Relaxed structures from a DFT study of Al on C's site in SiC (P63mc)

They can include metastable forms and reference structures, such as a clean host or a free molecule. Learned potentials proposed many of the starting structures, and made any amorphous part.

A periodic cell (AlC199Si200, charge -1), relaxed in DD-r2SCAN (15.1% exact exchange):
400
Lattice="15.3472 0 0 -7.6736 13.291 0 0 0 20.0951" pbc="T T T"
Si 6.143 0.002 -0.001
Si 9.203 0.002 -0.001
Si 4.602 2.658 -0.001
Si 7.673 2.659 -0.002
Si 10.744 2.658 -0.001
Si 0 5.315 0.002
Si 3.073 5.32 -0.001
Si 6.139 5.316 -0.002
Si 9.207 5.316 -0.002
Si 12.273 5.32 -0.001
Si -1.536 7.975 0.001
Si 1.535 7.975 0.001
Si 4.603 7.97 -0.001
Si 7.673 7.977 -0.001
Si 10.743 7.97 -0.001
Si -3.071 10.634 0.002
Si -0.001 10.634 0.001
Si 3.07 10.634 0.002
Al -0.001 0 1.869
C 3.172 0.005 1.883
C 6.168 0.002 1.882
C 9.178 0.001 1.882
C 12.174 0.005 1.883
C 1.59 2.745 1.883
C 4.61 2.662 1.886
C 7.673 2.661 1.883
C 10.737 2.662 1.885
C 13.756 2.745 1.883
C 0 5.329 1.887
C 3.085 5.342 1.882
C 6.141 5.315 1.883
C 9.205 5.315 1.883
C 12.261 5.342 1.882
C 4.59 7.949 1.882
C 10.756 7.949 1.882
C -1.534 7.976 1.886
C 1.533 7.976 1.886
C 7.673 7.968 1.885
C 6.091 10.542 1.883
C 9.255 10.542 1.883
C -3.059 10.627 1.887
C 0 10.632 1.886
C 3.058 10.627 1.887
Si 3.071 1.774 2.52
Si 6.142 1.773 2.51
Si 9.204 1.773 2.51
Si 12.275 1.774 2.52
Si 4.606 4.434 2.51
Si 7.673 4.431 2.51
Si 10.74 4.434 2.51
Si -1.564 4.471 2.511
Si 1.563 4.471 2.511
Si -3.07 7.089 2.513
Si 0 7.094 2.512
Si 3.069 7.089 2.513
Si 6.137 7.086 2.51
Si 9.209 7.086 2.51
Si -4.584 9.702 2.511
Si -1.531 9.745 2.512
Si 1.53 9.745 2.512
Si 4.583 9.702 2.511
Si 7.673 9.745 2.52
Si -3.021 12.41 2.511
Si -0.001 12.406 2.513
Si 3.02 12.41 2.511
Si 0 2.042 2.609
Si -5.906 12.271 2.609
Si 5.905 12.271 2.609
C 3.065 1.77 4.417
C 6.139 1.773 4.404
C 9.207 1.772 4.404
C 12.282 1.77 4.417
C -1.542 4.444 4.408
C 1.541 4.444 4.408
C 4.604 4.431 4.404
C 7.673 4.431 4.403
C 10.742 4.431 4.404
C -3.069 7.089 4.407
C -0.001 7.092 4.405
C 3.068 7.089 4.407
C 6.138 7.088 4.404
C 9.208 7.088 4.404
C -4.597 9.735 4.408
C -1.533 9.746 4.405
C 1.532 9.746 4.405
C 4.596 9.735 4.408
C 7.673 9.752 4.417
C -3.055 12.405 4.408
C -0.001 12.405 4.407
C 3.054 12.405 4.408
C 0 1.833 4.489
C -6.087 12.375 4.489
C 6.086 12.375 4.489
Si -0.001 0 4.996
Si 6.143 0.001 5.028
Si 9.203 0.001 5.028
Si 4.602 2.658 5.025
Si 7.673 2.659 5.023
Si 10.744 2.657 5.024
Si -3.073 5.32 5.028
Si -0.001 5.319 5.024
Si 3.072 5.32 5.028
Si 6.139 5.317 5.023
Si 9.207 5.317 5.023
Si -4.603 7.971 5.028
Si -1.535 7.975 5.024
Si 1.534 7.975 5.024
Si 4.602 7.971 5.028
Si 7.673 7.977 5.024
Si -3.068 10.632 5.024
Si -0.001 10.633 5.024
Si 3.067 10.632 5.024
Si -1.542 2.678 5.057
Si 1.541 2.678 5.057
Si -6.126 10.617 5.057
Si 6.125 10.617 5.057
Si -4.584 13.288 5.057
Si 4.583 13.288 5.057
C -0.001 0 6.906
C 3.082 0.006 6.935
C 6.141 0.003 6.914
C 9.205 0.002 6.914
C 12.264 0.006 6.935
C 1.546 2.667 6.935
C 4.607 2.661 6.913
C 7.673 2.659 6.909
C 10.739 2.661 6.913
C 13.801 2.667 6.935
C -0.001 5.318 6.911
C 3.072 5.318 6.914
C 6.139 5.316 6.909
C 9.207 5.316 6.909
C 12.274 5.318 6.914
C -1.535 7.975 6.91
C 1.534 7.975 6.91
C 4.604 7.972 6.914
C 7.673 7.971 6.913
C 10.742 7.972 6.914
C -3.069 10.633 6.911
C -0.001 10.633 6.91
C 3.068 10.633 6.911
C 6.137 10.619 6.935
C 9.209 10.619 6.935
Si 1.534 0.886 7.54
Si 4.609 0.891 7.548
Si 7.673 0.888 7.539
Si 10.737 0.891 7.548
Si 13.812 0.886 7.54
Si -0.001 3.546 7.544
Si 3.076 3.547 7.548
Si 6.14 3.545 7.537
Si 9.206 3.545 7.537
Si 12.27 3.547 7.548
Si -1.536 6.203 7.537
Si 1.535 6.203 7.537
Si 4.605 6.202 7.539
Si 7.673 6.201 7.537
Si 10.741 6.202 7.539
Si -3.071 8.86 7.537
Si -0.001 8.861 7.536
Si 3.069 8.86 7.537
Si 6.139 8.854 7.548
Si 9.207 8.854 7.548
Si -4.603 11.519 7.544
Si -1.535 11.52 7.537
Si 1.534 11.52 7.537
Si 4.602 11.519 7.544
Si 7.673 11.519 7.54
C 1.534 0.887 9.431
C 4.608 0.89 9.436
C 7.673 0.888 9.429
C 10.738 0.89 9.435
C 13.812 0.887 9.431
C -0.001 3.547 9.432
C 3.074 3.547 9.436
C 6.14 3.546 9.428
C 9.206 3.546 9.428
C 12.272 3.547 9.435
C -1.536 6.203 9.428
C 1.535 6.203 9.428
C 4.605 6.202 9.429
C 7.673 6.201 9.428
C 10.741 6.202 9.429
C -3.07 8.86 9.428
C -0.001 8.861 9.427
C 3.069 8.86 9.428
C 6.139 8.856 9.435
C 9.207 8.856 9.435
C -4.603 11.518 9.432
C -1.535 11.52 9.428
C 1.534 11.52 9.428
C 4.602 11.518 9.432
C 7.673 11.519 9.431
Si -0.001 0 10.047
Si 3.07 0.001 10.047
Si 6.14 0.001 10.049
Si 9.206 0.001 10.049
Si 12.276 0.001 10.047
Si -1.537 2.659 10.047
Si 1.536 2.659 10.047
Si 7.673 2.659 10.049
Si -3.072 5.318 10.049
Si -0.001 5.318 10.047
Si 3.071 5.318 10.049
Si 6.139 5.316 10.049
Si 9.207 5.316 10.049
Si -4.605 7.973 10.049
Si -1.535 7.975 10.047
Si 1.534 7.975 10.047
Si 4.603 7.973 10.049
Si -6.139 10.632 10.047
Si -3.069 10.633 10.047
Si -0.001 10.633 10.047
Si 3.068 10.633 10.047
Si 6.138 10.632 10.047
Si 4.607 2.661 10.052
Si 10.739 2.661 10.052
Si 7.673 7.971 10.052
C -0.001 0 11.927
C 3.071 0.001 11.929
C 6.141 0 11.931
C 9.206 0 11.931
C 12.275 0 11.929
C -1.536 2.66 11.929
C 1.535 2.66 11.929
C 4.606 2.66 11.933
C 7.673 2.659 11.932
C 10.74 2.66 11.933
C -3.071 5.319 11.931
C 0 5.32 11.928
C 3.07 5.319 11.931
C 6.139 5.317 11.932
C 9.207 5.317 11.932
C -4.603 7.973 11.931
C -1.535 7.975 11.931
C 1.534 7.975 11.931
C 4.602 7.973 11.931
C 7.673 7.972 11.933
C -6.138 10.631 11.929
C -3.068 10.632 11.928
C -0.001 10.633 11.931
C 3.066 10.632 11.928
C 6.137 10.631 11.929
Si -0.001 1.773 12.553
Si 3.07 1.773 12.556
Si 6.139 1.772 12.561
Si 9.207 1.772 12.561
Si 12.276 1.773 12.556
Si -1.535 4.434 12.555
Si 1.534 4.434 12.555
Si 4.604 4.432 12.561
Si 7.673 4.431 12.561
Si 10.742 4.432 12.561
Si -3.069 7.089 12.56
Si 0 7.09 12.56
Si 3.068 7.089 12.56
Si 6.138 7.088 12.561
Si 9.208 7.088 12.561
Si -4.602 9.746 12.555
Si -1.534 9.747 12.56
Si 1.533 9.747 12.56
Si 4.601 9.746 12.555
Si 7.673 9.746 12.556
Si -6.139 12.405 12.553
Si -3.067 12.404 12.555
Si -0.001 12.404 12.56
Si 3.066 12.404 12.555
Si 6.138 12.405 12.553
C 0 1.775 14.437
C 3.07 1.773 14.442
C 6.139 1.772 14.449
C 9.207 1.772 14.449
C 12.276 1.773 14.442
C -1.535 4.437 14.439
C 1.534 4.437 14.439
C 4.603 4.432 14.449
C 7.673 4.431 14.449
C 10.743 4.432 14.449
C -3.069 7.09 14.448
C 0 7.091 14.449
C 3.068 7.09 14.448
C 6.137 7.089 14.449
C 9.209 7.089 14.449
C -4.599 9.744 14.439
C -1.534 9.746 14.449
C 1.533 9.746 14.449
C 4.598 9.744 14.439
C 7.673 9.746 14.442
C -6.137 12.404 14.437
C -3.064 12.402 14.439
C -0.001 12.404 14.448
C 3.063 12.402 14.439
C 6.136 12.404 14.437
Si -0.001 0 15.055
Si 6.139 -0.001 15.069
Si 9.207 -0.001 15.069
Si -1.535 2.666 15.054
Si 1.534 2.666 15.054
Si 4.603 2.658 15.069
Si 7.673 2.658 15.071
Si 10.743 2.658 15.069
Si -3.069 5.318 15.069
Si 0 5.319 15.068
Si 3.068 5.318 15.069
Si 6.138 5.317 15.071
Si 9.208 5.317 15.071
Si -4.603 7.975 15.069
Si -1.535 7.975 15.072
Si 1.534 7.975 15.072
Si 4.602 7.975 15.069
Si 7.673 7.976 15.069
Si -6.132 10.63 15.054
Si -3.068 10.632 15.068
Si 0 10.633 15.072
Si 3.067 10.632 15.068
Si 6.131 10.63 15.054
Si -4.598 13.287 15.054
Si 4.597 13.287 15.054
C -0.001 0 16.933
C -1.536 2.674 16.924
C 1.535 2.674 16.924
C -6.126 10.624 16.924
C 6.125 10.624 16.925
C -4.59 13.284 16.924
C 4.589 13.284 16.924
C 6.141 -0.001 16.951
C 9.206 -0.001 16.951
C 4.604 2.659 16.95
C 7.673 2.659 16.953
C 10.742 2.659 16.95
C -3.07 5.319 16.951
C 0 5.319 16.952
C 3.069 5.319 16.951
C 6.139 5.317 16.953
C 9.207 5.317 16.953
C -4.603 7.974 16.951
C -1.535 7.975 16.954
C 1.534 7.975 16.954
C 4.601 7.974 16.951
C 7.673 7.975 16.95
C -3.068 10.632 16.952
C 0 10.633 16.954
C 3.067 10.632 16.952
Si 1.562 0.903 17.528
Si 13.784 0.903 17.528
Si 7.673 11.487 17.528
Si 4.606 0.885 17.579
Si 7.673 0.886 17.581
Si 10.74 0.885 17.579
Si 0 3.544 17.575
Si 3.069 3.547 17.579
Si 6.138 3.544 17.583
Si 9.208 3.544 17.583
Si 12.277 3.547 17.579
Si -1.535 6.203 17.584
Si 1.534 6.203 17.584
Si 4.603 6.203 17.581
Si 7.673 6.203 17.583
Si 10.743 6.203 17.581
Si -3.07 8.861 17.584
Si 0 8.861 17.585
Si 3.069 8.861 17.584
Si 6.136 8.86 17.579
Si 9.21 8.86 17.579
Si -4.606 11.52 17.575
Si -1.535 11.519 17.584
Si 1.534 11.519 17.584
Si 4.604 11.52 17.575
C 1.587 0.917 19.38
C 13.759 0.917 19.38
C 7.673 11.458 19.38
C 4.611 0.886 19.468
C 7.673 0.888 19.468
C 10.735 0.886 19.467
C -0.001 3.544 19.468
C 6.139 3.545 19.472
C 9.207 3.545 19.472
C 3.073 3.551 19.467
C 12.273 3.551 19.467
C -1.536 6.203 19.473
C 1.535 6.203 19.473
C 4.605 6.202 19.468
C 7.673 6.202 19.472
C 10.741 6.202 19.468
C -3.07 8.861 19.473
C 0 8.861 19.475
C 3.069 8.861 19.473
C 6.134 8.854 19.467
C 9.212 8.854 19.467
C -4.605 11.52 19.468
C -1.535 11.519 19.473
C 1.534 11.519 19.473
C 4.604 11.52 19.468
Si -0.001 0 19.799
Si 3.071 0.003 20.092
Si 12.276 0.003 20.092
Si 1.537 2.659 20.092
Si 13.809 2.659 20.092
Si 6.14 10.63 20.092
Si 9.206 10.631 20.092

A periodic cell (AlC199Si200, charge +1, net moment 2 μB), relaxed in r2SCAN:
400
Lattice="15.3893 0 0 -7.6947 13.3275 0 0 0 20.1545" pbc="T T T"
Si 6.156 0 -0.001
Si 9.233 0 -0.001
Si 7.694 2.667 -0.001
Si 6.157 5.333 0
Si 9.232 5.333 0
Si 4.618 7.997 0
Si 7.694 7.997 0
Si 10.77 7.997 0
Si -3.079 10.662 -0.001
Si 0 10.663 -0.001
Si 3.079 10.662 -0.001
Si 6.156 10.66 0
Si 9.233 10.66 0
C 6.156 0 1.886
C 9.233 0 1.886
C 1.542 2.664 1.876
C 4.623 2.668 1.878
C 7.694 2.667 1.887
C 10.766 2.668 1.878
C 13.846 2.664 1.876
C 0 5.335 1.876
C 3.082 5.334 1.88
C 6.156 5.332 1.889
C 9.232 5.332 1.889
C 12.307 5.334 1.88
C -4.619 7.997 1.889
C -1.544 8.001 1.878
C 1.543 8.001 1.878
C 4.618 7.997 1.889
C 7.694 7.997 1.89
C -6.156 10.661 1.889
C -3.079 10.662 1.887
C 0 10.663 1.886
C 3.078 10.662 1.887
C 6.156 10.661 1.889
C -4.616 13.321 1.878
C 4.615 13.321 1.878
C 7.694 13.323 1.88
Si 0 1.773 2.496
Si 3.089 1.771 2.493
Si 6.157 1.777 2.513
Si 9.231 1.777 2.513
Si 12.3 1.771 2.493
Si -1.543 4.445 2.496
Si 1.542 4.445 2.496
Si 4.618 4.443 2.513
Si 7.694 4.443 2.517
Si 10.771 4.443 2.513
Si -3.079 7.109 2.513
Si 0 7.121 2.493
Si 3.078 7.109 2.513
Si 6.156 7.109 2.518
Si 9.233 7.109 2.518
Si -4.617 9.774 2.517
Si -1.54 9.776 2.513
Si 1.539 9.776 2.513
Si 4.617 9.774 2.517
Si 7.694 9.773 2.518
Si -6.156 12.438 2.513
Si -3.077 12.438 2.513
Si 0 12.439 2.515
Si 3.076 12.438 2.513
Si 6.155 12.438 2.513
C 0 1.773 4.386
C 3.101 1.764 4.373
C 6.159 1.776 4.409
C 9.229 1.776 4.409
C 12.288 1.764 4.373
C -1.543 4.445 4.386
C 1.542 4.445 4.386
C 4.617 4.442 4.411
C 7.694 4.443 4.414
C 10.772 4.442 4.411
C -3.078 7.109 4.411
C 0 7.135 4.373
C 3.077 7.109 4.411
C 6.155 7.108 4.415
C 9.233 7.108 4.415
C -4.617 9.774 4.414
C -1.54 9.778 4.409
C 1.539 9.778 4.409
C 4.616 9.774 4.414
C 7.694 9.774 4.415
C -6.155 12.439 4.411
C -3.075 12.436 4.409
C 0 12.439 4.411
C 3.074 12.436 4.409
C 6.155 12.439 4.411
Si 0 0.002 5.026
Si 6.157 -0.001 5.031
Si 9.232 -0.001 5.031
Si 1.567 2.649 4.963
Si 13.822 2.649 4.963
Si 4.622 2.662 5.023
Si 7.694 2.665 5.032
Si 10.767 2.662 5.023
Si -3.077 5.33 5.026
Si 3.076 5.33 5.026
Si 6.155 5.331 5.034
Si 9.233 5.331 5.034
Si 0 5.364 4.963
Si -4.617 7.997 5.034
Si -1.538 8.003 5.023
Si 1.538 8.003 5.023
Si 4.616 7.997 5.034
Si 7.694 7.997 5.036
Si -6.156 10.662 5.034
Si -3.077 10.663 5.032
Si 0 10.664 5.031
Si 3.077 10.663 5.032
Si 6.155 10.662 5.034
Si -4.611 13.325 5.023
Si 4.61 13.325 5.023
C 1.591 2.635 6.823
C 13.798 2.635 6.823
C 0 5.392 6.823
C 0 0.006 6.928
C 6.158 -0.001 6.924
C 9.231 -0.001 6.923
C 4.623 2.662 6.918
C 7.694 2.664 6.923
C 10.766 2.662 6.918
C -3.073 5.328 6.928
C 3.073 5.328 6.928
C 6.154 5.331 6.927
C 9.234 5.331 6.927
C -4.616 7.996 6.927
C -1.539 8.004 6.918
C 1.538 8.004 6.918
C 4.616 7.996 6.927
C 7.694 7.997 6.927
C -6.156 10.663 6.927
C -3.077 10.663 6.923
C 0 10.665 6.924
C 3.076 10.663 6.923
C 6.155 10.663 6.927
C -4.61 13.324 6.918
C 4.61 13.324 6.918
Si 0 3.554 7.202
Si 1.549 0.891 7.532
Si 4.621 0.886 7.549
Si 10.767 0.886 7.549
Si 13.839 0.891 7.532
Si 3.081 3.544 7.532
Si 12.308 3.544 7.532
Si 6.159 3.553 7.55
Si 9.23 3.553 7.55
Si -1.532 6.228 7.532
Si 1.531 6.228 7.532
Si -3.079 8.889 7.55
Si 0 8.891 7.549
Si 3.078 8.889 7.55
Si -4.614 11.548 7.55
Si 4.614 11.548 7.55
Si 7.694 0.888 7.553
Si 4.616 6.219 7.555
Si 7.694 6.22 7.556
Si 10.773 6.219 7.555
Si 6.156 8.885 7.556
Si 9.233 8.885 7.556
Si -1.538 11.551 7.553
Si 1.538 11.551 7.553
Si 7.694 11.552 7.555
C 1.565 0.841 9.448
C 13.824 0.841 9.448
Al 0 3.554 9.401
C 3.132 3.555 9.448
C 12.257 3.555 9.448
C -1.567 6.266 9.448
C 1.566 6.266 9.448
C 4.625 0.884 9.453
C 7.694 0.888 9.453
C 10.764 0.884 9.453
C 6.172 3.557 9.45
C 9.217 3.557 9.45
C 4.618 6.221 9.454
C 7.694 6.221 9.453
C 10.771 6.221 9.454
C -3.089 8.898 9.45
C 0 8.895 9.453
C 3.088 8.898 9.45
C 6.157 8.884 9.453
C 9.232 8.884 9.453
C -4.611 11.535 9.45
C 4.611 11.535 9.45
C 7.694 11.549 9.454
C -1.538 11.551 9.453
C 1.538 11.551 9.453
Si 4.665 2.656 10.084
Si 7.694 2.661 10.08
Si 10.724 2.656 10.084
Si 3.088 5.337 10.085
Si 6.16 5.334 10.078
Si 9.229 5.334 10.078
Si 12.301 5.337 10.085
Si -1.555 8.044 10.084
Si 1.554 8.044 10.084
Si 4.621 7.999 10.078
Si 7.694 7.997 10.077
Si 10.768 7.999 10.078
Si -3.074 10.665 10.08
Si 0 10.671 10.08
Si 3.074 10.665 10.08
Si 6.156 10.657 10.078
Si 9.233 10.657 10.078
Si -4.584 13.291 10.084
Si -1.532 13.323 10.08
Si 1.531 13.323 10.08
Si 4.584 13.291 10.084
Si 7.694 13.316 10.085
Si 1.816 2.506 10.238
Si 13.573 2.506 10.238
Si 0 5.651 10.238
C 0 0 11.971
C 6.157 -0.001 11.97
C 9.232 -0.001 11.97
C 4.625 2.662 11.976
C 7.694 2.665 11.968
C 10.764 2.662 11.976
C -3.078 5.331 11.971
C 3.077 5.331 11.971
C 6.156 5.331 11.967
C 9.233 5.331 11.967
C -4.617 7.997 11.967
C -1.54 8.006 11.976
C 1.539 8.006 11.976
C 4.616 7.997 11.967
C 7.694 7.997 11.966
C -6.156 10.662 11.967
C -3.078 10.663 11.968
C 0 10.664 11.97
C 3.077 10.663 11.968
C 6.155 10.662 11.967
C -4.609 13.323 11.976
C 4.609 13.323 11.976
C 1.577 2.643 12.064
C 13.812 2.644 12.064
C 0 5.376 12.064
Si 0 1.76 12.631
Si 6.164 1.774 12.607
Si 9.225 1.774 12.607
Si 4.623 4.442 12.605
Si 7.694 4.443 12.6
Si 10.766 4.442 12.605
Si -1.554 4.451 12.631
Si 1.553 4.451 12.631
Si -3.081 7.114 12.605
Si 3.08 7.114 12.605
Si 6.156 7.109 12.599
Si 9.232 7.109 12.599
Si -4.617 9.774 12.6
Si -1.541 9.783 12.607
Si 1.54 9.783 12.607
Si 4.617 9.774 12.6
Si 7.694 9.773 12.599
Si -6.152 12.434 12.605
Si -3.071 12.433 12.607
Si 0 12.439 12.604
Si 3.071 12.433 12.607
Si 6.152 12.434 12.605
Si 3.117 1.755 12.66
Si 12.272 1.755 12.66
Si 0 7.153 12.66
C 0 1.775 14.513
C 3.094 1.768 14.532
C 6.159 1.776 14.499
C 9.23 1.776 14.499
C 12.294 1.768 14.531
C -1.541 4.444 14.513
C 1.541 4.444 14.513
C 4.617 4.441 14.498
C 7.694 4.442 14.494
C 10.772 4.441 14.498
C -3.077 7.109 14.498
C 0 7.128 14.531
C 3.076 7.109 14.498
C 6.155 7.108 14.493
C 9.233 7.108 14.493
C -4.617 9.774 14.494
C -1.54 9.777 14.499
C 1.539 9.777 14.499
C 4.616 9.774 14.494
C 7.694 9.774 14.493
C -6.154 12.44 14.498
C -3.075 12.437 14.499
C 0 12.439 14.497
C 3.075 12.437 14.499
C 6.154 12.44 14.498
Si 6.157 -0.001 15.123
Si 9.231 -0.001 15.123
Si 1.544 2.663 15.133
Si 4.627 2.666 15.135
Si 7.694 2.667 15.123
Si 10.761 2.666 15.135
Si 13.845 2.663 15.133
Si 0 5.337 15.133
Si 3.082 5.334 15.128
Si 6.157 5.332 15.119
Si 9.232 5.332 15.119
Si 12.307 5.334 15.128
Si -1.545 8.006 15.135
Si 1.545 8.006 15.135
Si 4.618 7.998 15.119
Si 7.694 7.997 15.118
Si 10.77 7.998 15.119
Si -3.079 10.662 15.123
Si 0 10.664 15.123
Si 3.078 10.662 15.123
Si 6.156 10.66 15.119
Si 9.233 10.66 15.119
Si -4.612 13.318 15.135
Si 4.611 13.318 15.135
Si 7.694 13.323 15.128
C 6.156 0 17.008
C 9.233 0 17.008
C 1.54 2.665 17.013
C 4.621 2.667 17.015
C 7.694 2.667 17.008
C 10.768 2.667 17.015
C 13.849 2.665 17.013
C 0 5.333 17.013
C 3.08 5.333 17.01
C 6.157 5.332 17.006
C 9.232 5.332 17.006
C 12.309 5.333 17.01
C -4.619 7.997 17.006
C -1.543 8 17.015
C 1.542 8 17.015
C 4.618 7.997 17.006
C 7.694 7.997 17.005
C -6.156 10.661 17.006
C -3.079 10.662 17.008
C 0 10.663 17.008
C 3.078 10.662 17.008
C 6.156 10.661 17.006
C -4.616 13.323 17.015
C 4.616 13.323 17.015
C 7.694 13.325 17.01
Si 1.539 0.886 17.64
Si 4.618 0.888 17.64
Si 7.694 0.889 17.639
Si 10.77 0.888 17.64
Si 13.85 0.886 17.64
Si 0 3.554 17.64
Si 3.08 3.555 17.64
Si 6.159 3.557 17.64
Si 9.23 3.557 17.64
Si 12.308 3.555 17.64
Si -1.542 6.222 17.64
Si 1.541 6.222 17.64
Si 4.619 6.221 17.638
Si 7.694 6.221 17.637
Si 10.769 6.221 17.638
Si -3.082 8.887 17.64
Si 0 8.887 17.64
Si 3.082 8.887 17.64
Si 6.157 8.885 17.637
Si 9.232 8.885 17.637
Si -4.618 11.547 17.64
Si 4.617 11.547 17.64
Si 7.694 11.547 17.638
Si -1.54 11.55 17.639
Si 1.539 11.55 17.639
C 1.539 0.887 19.53
C 4.617 0.888 19.531
C 7.694 0.889 19.532
C 10.771 0.888 19.531
C 13.85 0.887 19.53
C 0 3.554 19.529
C 3.079 3.555 19.53
C 6.158 3.557 19.531
C 9.231 3.557 19.531
C 12.309 3.555 19.53
C -1.541 6.221 19.53
C 1.54 6.221 19.53
C 4.619 6.221 19.53
C 7.694 6.221 19.531
C 10.77 6.221 19.53
C -3.082 8.886 19.531
C 0 8.886 19.531
C 3.081 8.886 19.531
C 6.157 8.885 19.531
C 9.232 8.885 19.531
C -4.618 11.547 19.531
C 4.617 11.547 19.531
C 7.694 11.548 19.53
C -1.54 11.55 19.532
C 1.539 11.55 19.532
Si 1.54 2.665 20.146
Si 4.62 2.667 20.148
Si 10.768 2.667 20.148
Si 13.849 2.665 20.146
Si 0 5.333 20.146
Si 3.081 5.333 20.149
Si 12.308 5.333 20.149
Si -1.543 7.999 20.148
Si 1.542 7.999 20.148
Si -4.617 13.324 20.148
Si 4.616 13.324 20.148
Si 7.694 13.324 20.149
